Relaxed point defects in CaMg3Se4 (P4/mmm)

Each is one defect in a periodic cell, named by the atoms that it adds and removes. Nearby atoms may have rearranged, and its site needn't be the most stable one. Unless it was free, the lattice is the bulk crystal's, which may come from another functional.

One interstitial Se atom (Ca8Mg24Se33, charge -2), loosely relaxed in r2SCAN+rVV10:
65
Lattice="-7.9298 -7.9298 0 7.9298 -7.9298 0 0 -7.9298 11.0903" pbc="T T T"
Se 1.982 -9.91 0.009
Ca -0.011 -7.936 0
Ca 3.981 -7.937 -0.001
Se 1.984 -5.956 0.002
Ca 0.048 -15.848 0.166
Ca -4.015 -7.918 0.168
Se -5.94 -7.791 2.056
Mg 1.981 -9.873 2.836
Mg 1.987 -5.968 2.828
Mg -2.204 -13.877 2.883
Se -3.982 -11.881 2.883
Se 0.006 -11.914 2.881
Se 3.966 -11.916 2.884
Mg -1.743 -9.967 2.891
Mg 5.714 -9.968 2.887
Se 0.2 -7.92 2.889
Se 3.767 -7.929 2.892
Mg -1.765 -5.946 2.888
Se 0.018 -3.947 2.883
Mg -5.943 -10.062 2.976
Se -0.815 -15.912 3.078
Mg 1.986 -13.567 3.106
Se -3.151 -7.985 3.079
Mg -0.1 -15.877 5.523
Se -5.946 -13.843 5.535
Se 1.985 -9.962 5.549
Mg -3.875 -7.949 5.519
Mg -0.02 -19.792 5.574
Se 1.983 -17.805 5.553
Mg -3.939 -15.873 5.557
Se 1.981 -13.917 5.61
Se -2.059 -13.821 5.617
Se 6.024 -13.817 5.612
Mg -3.945 -11.861 5.574
Mg -0.025 -11.929 5.601
Mg 3.991 -11.926 5.603
Se -1.891 -9.992 5.626
Se 5.859 -9.985 5.628
Mg -0.031 -7.941 5.553
Mg -5.947 -13.867 8.125
Se -0.023 -19.742 8.18
Se -3.926 -15.873 8.205
Se 0.013 -15.864 8.196
Se 3.965 -15.862 8.19
Se -0.008 -11.97 8.207
Se 3.972 -11.978 8.209
Se -3.944 -11.803 8.178
Mg 1.983 -9.918 8.191
Se -0.035 -7.941 8.199
Mg -2.019 -17.85 8.284
Mg 1.982 -17.842 8.27
Mg -2.021 -13.876 8.281
Mg 1.984 -13.881 8.303
Mg 5.986 -13.877 8.277
Mg -1.944 -9.92 8.283
Se -5.946 -13.782 10.607
Se 1.984 -10.006 10.737
Ca 0.014 -19.854 11.035
Ca -3.977 -11.92 11.036
Se -1.967 -17.854 11.063
Se -1.968 -13.873 11.062
Se 5.936 -13.872 11.07
Ca 0.005 -11.878 11.059
Ca 3.964 -11.881 11.061
Se -1.994 -9.926 11.067

One interstitial Se atom (Ca8Mg24Se33, charge -1, atomic moments summing to 0.6 μB), loosely relaxed in r2SCAN+rVV10:
65
Lattice="-7.9298 -7.9298 0 7.9298 -7.9298 0 0 -7.9298 11.0903" pbc="T T T"
Se 1.985 -9.907 0.018
Se 1.985 -5.957 0.013
Ca 0.085 -15.859 0.13
Ca -4.05 -7.929 0.135
Se -5.958 -7.89 2.311
Mg -1.793 -9.957 2.848
Mg 5.765 -9.961 2.848
Mg 1.984 -9.847 2.833
Mg 1.986 -6.008 2.835
Mg -2.167 -13.841 2.852
Se -3.96 -11.894 2.876
Se -0.009 -11.903 2.878
Se 3.976 -11.902 2.88
Se 0.148 -7.928 2.891
Se 3.821 -7.931 2.894
Mg -1.796 -5.915 2.852
Se -0.004 -3.962 2.875
Se -0.712 -15.868 3.01
Mg -5.944 -10.244 3.032
Se -3.256 -7.94 3.003
Mg 1.984 -13.503 3.104
Mg -0.068 -15.864 5.533
Se -5.947 -13.845 5.544
Se 1.984 -9.954 5.541
Mg -3.897 -7.935 5.528
Mg -0.031 -19.811 5.579
Se 1.981 -17.813 5.577
Mg -3.956 -15.866 5.562
Se 1.981 -13.909 5.606
Se -2.041 -13.837 5.591
Se 6.006 -13.837 5.586
Mg -3.933 -11.88 5.58
Mg -0.038 -11.909 5.594
Mg 4.004 -11.908 5.595
Se -1.922 -9.957 5.583
Se 5.889 -9.956 5.588
Mg -0.01 -7.935 5.56
Se -0.022 -19.76 8.183
Se -3.938 -15.868 8.207
Se 0.012 -15.863 8.195
Se 3.963 -15.863 8.191
Mg -5.947 -13.865 8.179
Se -0.018 -11.953 8.198
Se 3.981 -11.96 8.199
Se -3.945 -11.825 8.183
Mg 1.983 -9.926 8.198
Se -0.026 -7.937 8.205
Mg -2.012 -17.842 8.267
Mg 1.983 -17.846 8.281
Mg -2.014 -13.881 8.266
Mg 1.983 -13.874 8.297
Mg 5.978 -13.882 8.264
Mg -1.952 -9.911 8.265
Se -5.944 -13.789 10.723
Se 1.985 -10.008 10.775
Ca 0.007 -19.828 11.035
Ca -3.967 -11.897 11.037
Ca 0 -11.894 11.042
Ca 3.971 -11.894 11.043
Se -1.985 -17.843 11.07
Ca -0.009 -15.868 11.085
Ca 3.979 -15.868 11.085
Se -1.984 -13.882 11.067
Se 5.953 -13.881 11.072
Se -1.976 -9.916 11.075

One interstitial Ca atom (Ca9Mg24Se32, charge +2), loosely relaxed in r2SCAN+rVV10:
65
Lattice="-7.9298 -7.9298 0 7.9298 -7.9298 0 0 -7.9298 11.0903" pbc="T T T"
Ca 1.983 -14.223 2.6
Mg 1.983 -9.526 2.578
Se -0.116 -16.041 2.815
Mg -2.015 -13.971 2.769
Se -3.944 -11.973 2.843
Mg -5.945 -10.055 2.772
Mg -1.981 -9.972 2.776
Mg 5.95 -9.97 2.774
Se -3.846 -8.112 2.813
Se -0.027 -7.947 2.825
Se 3.996 -7.95 2.826
Mg -1.946 -6.041 2.77
Mg 1.985 -5.946 2.78
Se -0.02 -4.042 2.847
Se -0.047 -11.932 2.926
Se 4.017 -11.934 2.929
Mg 1.985 -11.878 4.392
Se -1.912 -17.846 5.51
Mg 0 -15.938 5.499
Se -2.051 -14.021 5.502
Mg -7.815 -11.946 5.492
Mg -4.075 -11.944 5.488
Se -5.947 -9.949 5.476
Se -2.05 -9.923 5.51
Se 1.985 -9.758 5.504
Mg -3.961 -8.009 5.498
Mg -0.011 -7.971 5.502
Mg 3.979 -7.97 5.503
Se -1.912 -6.092 5.499
Se 1.984 -5.997 5.478
Se 1.981 -14.034 5.574
Mg -0.622 -11.979 5.678
Mg 4.595 -11.976 5.68
Se -0.002 -19.877 8.134
Se -3.96 -15.944 8.149
Mg -5.949 -13.951 8.147
Se -3.963 -11.942 8.131
Se -0.006 -8.016 8.148
Mg -1.948 -17.873 8.244
Mg 1.982 -17.888 8.172
Se 0.012 -15.907 8.154
Se 3.955 -15.904 8.152
Se -0.004 -11.953 8.153
Se 3.97 -11.954 8.154
Mg 1.982 -9.976 8.247
Mg -2.017 -9.944 8.244
Mg -2.02 -13.976 8.253
Mg 5.984 -13.977 8.252
Mg 1.984 -13.93 8.271
Se -5.948 -13.957 10.865
Ca 0.019 -19.886 11.007
Ca -3.937 -15.962 10.989
Ca -0.016 -15.903 11.012
Ca 3.984 -15.906 11.011
Ca -3.981 -11.956 11.007
Ca -0.019 -11.959 11.05
Ca 3.985 -11.958 11.049
Ca -0.026 -8.033 10.989
Se -1.95 -17.926 11.051
Se 1.982 -17.891 11.066
Se -2.006 -13.933 11.061
Se 1.985 -13.929 11.057
Se 5.973 -13.931 11.061
Se -2.012 -9.996 11.051
Se 1.984 -9.99 11.051

One interstitial Mg atom (Ca8Mg25Se32, charge +2), loosely relaxed in r2SCAN+rVV10:
65
Lattice="-7.9298 -7.9298 0 7.9298 -7.9298 0 0 -7.9298 11.0903" pbc="T T T"
Se -1.962 -13.886 0.001
Se 1.983 -13.856 0.039
Se -5.948 -9.936 0.039
Se -2.005 -9.906 0.002
Se 1.983 -9.901 0.013
Ca -0.013 -7.931 0.001
Ca 3.977 -7.931 0.001
Se -2.004 -5.956 0.002
Se 1.983 -5.961 0.013
Se -1.961 -1.977 0.001
Mg 1.985 -13.381 2.634
Mg -5.946 -10.408 2.635
Mg -2.003 -13.864 2.818
Mg -1.958 -9.93 2.819
Mg 5.927 -9.928 2.819
Mg 1.984 -9.826 2.822
Mg 1.984 -6.035 2.822
Mg -1.959 -5.934 2.819
Se -0.101 -15.861 2.944
Se -3.908 -11.949 2.872
Se -0.054 -11.842 2.872
Se 4.024 -11.842 2.872
Se -3.861 -7.932 2.946
Se -0.017 -7.931 2.895
Se 3.982 -7.931 2.895
Se -0.053 -4.02 2.872
Mg 1.984 -15.86 4.26
Se 1.982 -13.762 5.495
Mg -3.965 -11.904 5.548
Mg 0.002 -11.889 5.548
Mg 3.965 -11.888 5.548
Se -5.946 -10.028 5.497
Se 1.983 -9.923 5.519
Se 1.983 -5.938 5.52
Mg 0.002 -3.973 5.548
Se -2.056 -13.813 5.556
Se -1.906 -9.982 5.558
Se 5.874 -9.981 5.557
Mg 0.104 -7.931 5.552
Mg 3.862 -7.931 5.551
Se -1.906 -5.882 5.558
Mg -0.573 -15.862 5.693
Mg -3.389 -7.933 5.693
Se 0.015 -19.805 8.197
Se -3.98 -15.86 8.205
Se 0.006 -15.86 8.191
Se 3.959 -15.861 8.191
Mg -5.949 -13.864 8.215
Se -3.981 -11.876 8.196
Se 0.015 -11.917 8.197
Se 3.948 -11.916 8.197
Mg 1.981 -9.927 8.215
Se 0.015 -7.931 8.207
Mg -2.018 -17.87 8.291
Mg 1.981 -17.832 8.281
Mg -2.018 -13.852 8.291
Mg 1.982 -13.89 8.281
Mg 5.981 -13.85 8.291
Mg -1.948 -9.942 8.291
Ca -0.014 -19.801 11.052
Ca -7.911 -15.859 11.082
Ca -3.984 -15.86 11.083
Ca -3.952 -11.871 11.052
Ca -0.014 -11.923 11.052
Ca 3.979 -11.922 11.052

Se in place of one Ca atom (Ca7Mg24Se33, charge -2), loosely relaxed in r2SCAN+rVV10:
64
Lattice="-7.9298 -7.9298 0 7.9298 -7.9298 0 0 -7.9298 11.0903" pbc="T T T"
Ca 3.994 -7.942 0.005
Se 1.946 -5.985 0.002
Se 5.886 -5.958 0.033
Ca 3.949 -3.976 0.002
Ca -0.013 -3.941 0.005
Se 1.963 -2.045 0.023
Se 2.31 -13.531 0.857
Mg -1.988 -13.925 2.745
Mg -6.001 -9.919 2.739
Mg -2.035 -9.963 2.844
Mg 1.968 -9.982 2.835
Mg 5.971 -9.884 2.779
Mg -2.052 -5.961 2.834
Mg 1.967 -5.961 2.786
Se -0.058 -15.917 2.918
Se -4.005 -11.93 2.891
Se -0.09 -11.853 2.939
Se 4.074 -11.783 2.923
Se -3.934 -8.016 2.94
Se -0.025 -7.949 2.879
Se 3.905 -7.943 2.884
Se -0.013 -4.018 2.886
Mg 1.747 -14.124 3.167
Mg -0.07 -15.928 5.541
Se -2.016 -13.894 5.529
Mg -3.975 -11.902 5.521
Mg 7.877 -11.898 5.523
Se -5.967 -9.942 5.531
Se 5.926 -9.931 5.545
Mg -0.034 -7.966 5.492
Mg 3.961 -7.983 5.52
Se 1.964 -5.964 5.491
Se 1.979 -13.876 5.644
Se 5.915 -13.897 5.553
Mg -0.053 -11.879 5.572
Mg 3.973 -11.887 5.561
Se -2.036 -9.968 5.584
Se 1.965 -9.945 5.556
Mg -3.95 -7.982 5.576
Mg -5.899 -13.832 8.05
Se -0.112 -8.052 8.055
Se -0.063 -19.784 8.159
Mg 1.937 -17.852 8.243
Se -3.922 -15.921 8.155
Se -0.01 -15.87 8.197
Se 3.914 -15.886 8.214
Mg -1.993 -13.923 8.241
Se -4.002 -11.927 8.21
Se -0.032 -11.95 8.212
Se 3.935 -11.928 8.207
Mg -2.013 -17.871 8.267
Mg 1.967 -13.894 8.333
Mg 5.97 -13.945 8.349
Mg -1.964 -9.897 8.331
Mg 1.916 -9.895 8.347
Se -6.772 -14.703 10.225
Ca 0.04 -19.983 11.067
Se -2.003 -17.854 11.085
Se 1.964 -17.857 11.057
Ca -0.036 -15.895 11.088
Ca -4.141 -15.815 11.066
Se -2.005 -13.898 11.056
Ca -3.786 -11.712 11.071
Se -1.827 -9.759 11.073

Se in place of one Ca atom (Ca7Mg24Se33, charge -1, atomic moments summing to 0.6 μB), loosely relaxed in r2SCAN+rVV10:
64
Lattice="-7.9298 -7.9298 0 7.9298 -7.9298 0 0 -7.9298 11.0903" pbc="T T T"
Ca 0.028 -11.926 0.004
Se -1.98 -9.901 0.001
Ca -4.018 -7.899 0.009
Ca 4.024 -7.922 0.003
Se 1.985 -5.948 -0.001
Ca 0.005 -3.91 0.003
Se 2.227 -13.614 0.772
Mg -1.965 -13.93 2.781
Mg 1.981 -9.961 2.836
Mg -6.003 -9.902 2.772
Mg 5.968 -9.888 2.786
Mg -2.03 -5.951 2.833
Mg 1.972 -5.959 2.803
Se -0.05 -15.909 2.918
Se -3.993 -11.93 2.873
Se -0.066 -11.861 2.934
Se 4.048 -11.81 2.908
Mg -2.024 -9.958 2.875
Se -3.94 -8 2.938
Se -0.022 -7.949 2.871
Se 3.925 -7.931 2.882
Se 0 -4 2.884
Mg 1.78 -14.099 3.162
Mg -0.068 -15.927 5.538
Se -2.018 -13.896 5.538
Se 5.921 -13.893 5.537
Mg -3.985 -11.916 5.53
Mg 7.893 -11.897 5.53
Se -5.965 -9.946 5.536
Se 1.967 -9.938 5.546
Mg -0.03 -7.962 5.477
Mg 3.956 -7.965 5.529
Se 1.957 -5.971 5.501
Se 1.98 -13.876 5.647
Mg -0.052 -11.886 5.574
Mg 3.965 -11.891 5.55
Se -2.045 -9.981 5.581
Se 5.916 -9.934 5.565
Mg -3.956 -7.983 5.578
Se -0.161 -8.094 8.046
Mg -5.972 -13.886 8.083
Se -0.034 -19.832 8.189
Mg 1.946 -17.856 8.236
Se -3.982 -15.883 8.191
Se -0.031 -15.889 8.201
Se 3.905 -15.883 8.215
Mg -1.999 -13.912 8.238
Se -4.028 -11.955 8.232
Se -0.029 -11.958 8.214
Se 3.946 -11.917 8.205
Mg -2.018 -17.869 8.262
Mg 1.959 -13.899 8.323
Mg 5.93 -13.936 8.27
Mg -2.009 -9.941 8.328
Mg 1.919 -9.929 8.28
Se -6.96 -14.871 10.287
Se -1.954 -21.803 11.066
Ca -3.951 -19.815 11.083
Se 1.992 -17.831 11.067
Ca -0.005 -15.861 11.087
Se -1.979 -13.871 11.076
Ca -3.802 -11.733 11.089
Se 1.99 -9.902 11.067
Se -1.839 -9.767 11.076

Se in place of one Mg atom (Ca8Mg23Se33, charge +2), loosely relaxed in r2SCAN+rVV10:
64
Lattice="-7.9298 -7.9298 0 7.9298 -7.9298 0 0 -7.9298 11.0903" pbc="T T T"
Se -1.979 -13.877 0.004
Se 1.98 -13.877 0.013
Se -5.949 -9.908 0.01
Se 5.951 -9.907 0.002
Ca 0.004 -7.926 0.065
Mg -2.001 -13.851 2.786
Mg 2.006 -13.854 2.789
Mg -5.927 -9.93 2.784
Mg -1.976 -9.906 2.833
Mg 1.983 -9.906 2.831
Mg 5.933 -9.934 2.782
Mg -1.977 -5.951 2.829
Mg 1.985 -5.951 2.83
Se -0.002 -15.86 2.896
Se -3.963 -11.889 2.917
Se 0 -11.897 2.89
Se 3.972 -11.89 2.916
Se -3.968 -7.927 2.891
Se 0.004 -7.927 2.914
Se 3.98 -7.926 2.892
Se 0.001 -3.958 2.891
Se 1.896 -17.758 5.536
Se -1.885 -17.746 5.546
Se -0.011 -15.87 5.541
Se -1.893 -13.961 5.545
Se 1.904 -13.952 5.535
Se -5.914 -13.846 5.541
Se 5.918 -13.843 5.54
Mg -3.967 -11.893 5.539
Mg 3.93 -11.929 5.539
Mg 0.004 -11.848 5.539
Se -2.015 -9.941 5.541
Se 2.019 -9.937 5.541
Mg -3.919 -7.927 5.54
Mg -0.001 -7.93 5.541
Mg 3.911 -7.926 5.542
Mg 0.003 -4.019 5.541
Se 0.004 -19.816 8.19
Se -3.955 -15.858 8.19
Se 0.002 -15.86 8.184
Se 3.957 -15.857 8.19
Mg 5.949 -13.88 8.249
Se -3.964 -11.896 8.162
Se 0.003 -11.897 8.189
Se 3.97 -11.885 8.163
Mg -1.98 -9.904 8.249
Se 0 -7.927 8.168
Mg -2.001 -17.861 8.303
Mg 2.003 -17.863 8.294
Mg -5.949 -13.88 8.255
Mg -2 -13.853 8.296
Mg 2.002 -13.851 8.29
Mg 1.981 -9.903 8.251
Ca 0.004 -7.924 11.017
Ca 0.005 -19.824 11.087
Se -1.978 -17.837 11.075
Se 1.982 -17.837 11.077
Ca -3.965 -15.854 11.086
Ca 3.964 -15.855 11.086
Se -1.976 -13.877 11.072
Se 1.982 -13.877 11.073
Ca -3.966 -11.895 11.085
Ca 0.004 -11.895 11.085
Ca 3.964 -11.894 11.085

Se in place of one Mg atom (Ca8Mg23Se33, charge -2), relaxed in r2SCAN+rVV10:
64
Lattice="-7.9298 -7.9298 0 7.9298 -7.9298 0 0 -7.9298 11.0903" pbc="T T T"
Ca 0.018 -7.959 0.002
Ca -3.949 -7.912 0.016
Ca -3.949 -3.988 0.014
Ca 0.017 -3.943 0.001
Ca 0.049 -15.753 0.133
Ca 0.049 -12.009 0.139
Se 0.198 -13.849 2.653
Mg 1.936 -5.952 2.849
Se 0.02 -16.423 2.936
Mg -2.277 -13.884 2.886
Se -3.963 -11.903 2.868
Se 4.029 -11.849 2.884
Se 0.03 -11.305 2.942
Mg 5.895 -10.067 2.854
Mg -5.798 -9.947 2.858
Mg 2.152 -9.879 2.858
Mg -2.054 -9.766 2.852
Se -3.906 -7.976 2.882
Se 3.965 -7.925 2.871
Se 0.03 -7.84 2.895
Mg -2.006 -5.951 2.852
Se 0.035 -4.059 2.893
Mg 0.089 -15.826 5.531
Mg 3.936 -15.818 5.522
Mg 0.082 -11.924 5.537
Mg 3.939 -11.934 5.527
Mg 0.007 -19.805 5.565
Mg -3.909 -15.89 5.585
Se -5.893 -13.877 5.55
Se -1.967 -13.88 5.575
Mg -3.909 -11.867 5.579
Se -5.893 -9.974 5.584
Se -1.98 -9.89 5.582
Se 2.039 -9.853 5.582
Se 5.949 -9.939 5.58
Mg 0.007 -7.95 5.565
Se -1.955 -5.95 5.557
Se 1.998 -13.876 5.67
Se 0.002 -19.806 8.216
Se -3.888 -15.895 8.204
Se 0.013 -15.88 8.206
Se 3.972 -15.874 8.18
Mg -5.928 -13.879 8.175
Mg 2.004 -13.88 8.248
Mg 5.953 -13.88 8.235
Se -3.89 -11.865 8.198
Se 0.014 -11.879 8.21
Se 3.972 -11.886 8.186
Se 0.003 -7.953 8.217
Mg -1.956 -17.863 8.255
Mg 2.008 -17.878 8.262
Mg -1.97 -13.88 8.265
Mg -1.956 -9.897 8.255
Mg 2.01 -9.881 8.259
Se -5.864 -13.881 10.699
Se 5.883 -13.882 10.912
Se 2 -17.863 11.05
Ca 3.971 -15.883 11.031
Ca 3.973 -11.879 11.033
Se -1.953 -17.866 11.051
Se -5.931 -17.828 11.052
Se -1.94 -13.881 11.081
Se 1.994 -13.88 11.085
Se -1.952 -9.894 11.051

Se in place of one Mg atom (Ca8Mg23Se33, charge -4), relaxed in r2SCAN+rVV10:
64
Lattice="-7.9298 -7.9298 0 7.9298 -7.9298 0 0 -7.9298 11.0903" pbc="T T T"
Se -2.015 -5.949 0.009
Ca 0.166 -15.656 0.131
Ca 0.166 -12.102 0.133
Ca 3.776 -12.055 0.11
Ca -3.954 -11.903 0.065
Ca -0.055 -7.968 0.053
Ca 3.976 -7.923 0.064
Ca -4.154 -7.773 0.109
Ca -0.055 -3.928 0.053
Se 1.94 -13.881 1.678
Mg 1.958 -5.948 2.76
Se -4.122 -11.843 2.914
Mg -2.123 -9.952 2.854
Mg -5.881 -9.889 2.906
Mg 2.045 -9.935 2.906
Mg 5.805 -9.873 2.853
Se 3.809 -7.984 2.912
Se -0.023 -7.841 2.89
Mg -2.061 -5.947 2.879
Se -0.024 -4.059 2.891
Se -0.106 -16.297 3.021
Se 4.132 -11.753 2.981
Se -0.108 -11.462 3.02
Se -3.796 -8.073 2.983
Mg 0.368 -13.879 3.531
Se 2.046 -5.95 5.403
Mg -3.903 -15.83 5.545
Se -1.872 -13.879 5.54
Mg -3.904 -11.926 5.546
Mg 7.806 -11.777 5.475
Mg -0.124 -8.049 5.475
Se 1.947 -17.875 5.643
Mg 3.887 -15.838 5.561
Se 1.932 -13.877 5.631
Se 5.941 -13.88 5.622
Mg 3.886 -11.918 5.559
Se -2.065 -9.888 5.618
Se 1.947 -9.882 5.643
Se 5.865 -9.939 5.618
Mg -0.09 -16.072 5.692
Mg -0.088 -11.685 5.691
Mg -6.724 -13.878 7.675
Se -0.178 -19.687 8.145
Se -0.178 -8.07 8.145
Se -3.825 -15.994 8.184
Se 3.859 -15.827 8.226
Mg -2.075 -13.878 8.236
Se 3.859 -11.931 8.224
Se -3.826 -11.764 8.184
Mg -2.069 -17.853 8.319
Mg 2.005 -17.928 8.318
Se -0.002 -15.864 8.285
Mg 1.886 -13.879 8.28
Mg 5.791 -13.878 8.311
Se -0.001 -11.894 8.284
Mg -2.068 -9.906 8.319
Mg 2.005 -9.829 8.318
Se -5.88 -13.878 9.851
Se 5.939 -13.878 10.919
Se -2.002 -17.867 11.088
Se 1.963 -17.852 11.06
Se 5.927 -17.818 11.088
Se 1.941 -13.878 11.088
Se 1.963 -9.906 11.059

Se in place of one Mg atom (Ca8Mg23Se33, charge +1, atomic moments summing to 0.7 μB), loosely relaxed in r2SCAN+rVV10:
64
Lattice="-7.9298 -7.9298 0 7.9298 -7.9298 0 0 -7.9298 11.0903" pbc="T T T"
Se 1.979 -13.877 0.019
Ca 3.967 -11.895 0.012
Se -5.952 -9.91 0.009
Se 5.95 -9.905 0.021
Ca -0.004 -7.929 0.044
Se 5.95 -5.952 0.001
Mg 1.997 -13.862 2.796
Mg -2.017 -13.839 2.838
Mg -5.908 -9.95 2.833
Mg -1.983 -9.914 2.834
Mg 1.976 -9.902 2.839
Mg 5.938 -9.925 2.81
Mg -1.972 -5.956 2.836
Mg 1.988 -5.944 2.842
Se 0.003 -15.858 2.903
Se -3.96 -11.89 2.856
Se 0.005 -11.898 2.886
Se 3.965 -11.898 2.917
Se -3.968 -7.922 2.895
Se 0 -7.932 2.893
Se 3.973 -7.931 2.879
Se -0.003 -3.968 2.886
Se -1.885 -17.756 5.547
Mg -3.993 -15.813 5.534
Se 0.017 -15.841 5.538
Se 1.872 -13.974 5.535
Se -2.104 -13.751 5.547
Se 5.898 -13.834 5.538
Mg -7.883 -11.922 5.54
Mg -3.964 -11.893 5.54
Mg -0.05 -11.859 5.541
Mg 4.001 -11.859 5.54
Se -5.825 -10.035 5.536
Se 2.029 -9.957 5.541
Se -1.948 -9.876 5.537
Mg -3.93 -7.978 5.547
Mg 0.002 -7.927 5.542
Se 1.951 -5.981 5.543
Se -0.004 -19.819 8.194
Mg 2.018 -17.878 8.244
Se -3.962 -15.865 8.186
Se 0.004 -15.854 8.175
Se 3.957 -15.857 8.202
Mg -5.946 -13.873 8.244
Mg 5.955 -13.886 8.242
Mg -2.021 -13.839 8.25
Se -3.967 -11.897 8.224
Se 0.003 -11.891 8.196
Se 3.959 -11.896 8.163
Mg -1.987 -9.913 8.242
Mg 1.972 -9.903 8.244
Se 0 -7.927 8.19
Mg -1.996 -17.854 8.278
Mg 1.994 -13.861 8.281
Ca 0.003 -7.928 11.036
Ca -0.001 -19.822 11.086
Se -1.977 -17.84 11.057
Se 1.982 -17.835 11.08
Ca -3.962 -15.859 11.086
Ca 3.967 -15.859 11.087
Se -1.976 -13.877 11.072
Se 1.983 -13.88 11.066
Ca -0.001 -11.893 11.086
Ca 3.969 -11.89 11.068

Se in place of one Mg atom (Ca8Mg23Se33, charge -1, atomic moments summing to 0.6 μB), relaxed in r2SCAN+rVV10:
64
Lattice="-7.9298 -7.9298 0 7.9298 -7.9298 0 0 -7.9298 11.0903" pbc="T T T"
Ca 0.054 -11.913 0.028
Ca -7.876 -7.915 0.029
Ca -3.957 -7.904 0.024
Ca 0.02 -7.943 0.009
Se 2.005 -5.949 0.004
Ca -3.957 -3.995 0.024
Ca 0.02 -3.956 0.009
Se 0.323 -13.861 2.747
Mg -2.007 -5.95 2.844
Mg 1.944 -5.95 2.846
Se 0.054 -16.415 2.898
Mg -2.237 -13.882 2.893
Se -3.946 -11.907 2.879
Se 4.035 -11.842 2.884
Se 0.059 -11.328 2.898
Mg 5.887 -10.051 2.866
Mg -5.773 -9.963 2.856
Mg 2.169 -9.864 2.856
Mg -2.053 -9.777 2.867
Se -3.9 -7.984 2.884
Se 0.032 -7.854 2.895
Se 3.981 -7.919 2.88
Se 0.034 -4.044 2.896
Mg 3.938 -15.82 5.51
Mg 3.94 -11.937 5.511
Se -1.972 -5.949 5.547
Mg 0.005 -19.817 5.553
Se -1.979 -17.848 5.585
Mg -3.932 -15.872 5.585
Mg 0.034 -15.905 5.565
Se -5.908 -13.879 5.553
Se -1.957 -13.878 5.556
Se 1.921 -13.877 5.577
Mg -3.933 -11.885 5.583
Mg 0.034 -11.851 5.568
Se -5.901 -9.955 5.587
Se -1.98 -9.909 5.586
Se 2.03 -9.874 5.587
Mg 0.005 -7.941 5.552
Se -0.007 -19.81 8.201
Se -3.911 -15.875 8.209
Se 0.014 -15.868 8.215
Se 3.963 -15.835 8.173
Mg -5.938 -13.879 8.203
Mg 1.962 -13.879 8.247
Mg 5.968 -13.879 8.234
Se -3.911 -11.884 8.208
Se 0.014 -11.89 8.215
Se 3.963 -11.922 8.174
Se -0.007 -7.948 8.2
Mg -1.972 -17.852 8.255
Mg 2.015 -17.859 8.26
Mg -1.973 -13.879 8.273
Mg -1.973 -9.907 8.255
Mg 2.015 -9.899 8.261
Se -5.916 -13.879 10.786
Se -1.964 -17.849 11.037
Se 2.023 -17.835 11.039
Ca 3.993 -15.861 11.037
Ca 3.993 -11.898 11.038
Se -1.964 -9.909 11.036
Se 2.023 -9.924 11.04
Se -1.948 -13.879 11.082
Se 5.96 -13.879 11.056

Se in place of one Mg atom (Ca8Mg23Se33, charge -3, atomic moments summing to 0.6 μB), loosely relaxed in r2SCAN+rVV10:
64
Lattice="-7.9298 -7.9298 0 7.9298 -7.9298 0 0 -7.9298 11.0903" pbc="T T T"
Se -1.999 -5.949 0.02
Se 1.95 -5.948 -0.001
Ca 0.097 -15.746 0.116
Ca 0.097 -12.01 0.116
Ca 3.856 -12.001 0.113
Ca -3.948 -11.921 0.065
Ca -0.036 -7.959 0.052
Ca 3.981 -7.906 0.065
Ca -4.073 -7.826 0.113
Ca -0.036 -3.938 0.053
Se 1.917 -13.879 1.558
Mg 1.959 -5.949 2.784
Se -4.111 -11.838 2.904
Mg -5.887 -9.915 2.917
Mg -2.123 -9.948 2.877
Mg 2.042 -9.912 2.917
Mg 5.806 -9.879 2.877
Se 3.819 -7.99 2.904
Se -0.027 -7.843 2.899
Mg -2.043 -5.948 2.886
Se -0.027 -4.055 2.899
Se -0.097 -16.298 2.996
Se 4.123 -11.756 2.987
Se -0.097 -11.46 2.996
Se -3.806 -8.071 2.987
Mg 0.198 -13.879 3.491
Mg -3.916 -15.827 5.531
Se -1.874 -13.879 5.512
Se 1.896 -13.878 5.545
Mg -3.916 -11.929 5.531
Mg 7.819 -11.796 5.495
Mg -0.111 -8.032 5.495
Se 2.018 -5.949 5.458
Se 1.948 -17.878 5.645
Mg 3.888 -15.842 5.565
Se 5.937 -13.879 5.626
Mg 3.888 -11.915 5.565
Se -2.06 -9.894 5.63
Se 1.948 -9.88 5.644
Se 5.87 -9.933 5.63
Mg -0.072 -16.066 5.678
Mg -0.072 -11.691 5.678
Mg -6.664 -13.878 7.772
Se -0.149 -19.71 8.174
Se -3.858 -15.955 8.177
Se 3.855 -15.824 8.225
Mg -2.042 -13.878 8.224
Mg 1.876 -13.878 8.244
Se 3.855 -11.933 8.226
Se -3.858 -11.802 8.177
Se -0.149 -8.047 8.175
Mg 1.999 -17.906 8.309
Mg -2.079 -17.842 8.306
Se -0.013 -15.861 8.273
Mg 5.788 -13.878 8.303
Se -0.014 -11.896 8.273
Mg -2.079 -9.915 8.306
Mg 2 -9.851 8.308
Se -5.853 -13.878 10.02
Se 5.966 -13.878 10.921
Se -2.006 -17.859 11.072
Se 1.983 -17.851 11.054
Se 5.924 -17.828 11.072
Se 1.983 -9.906 11.054
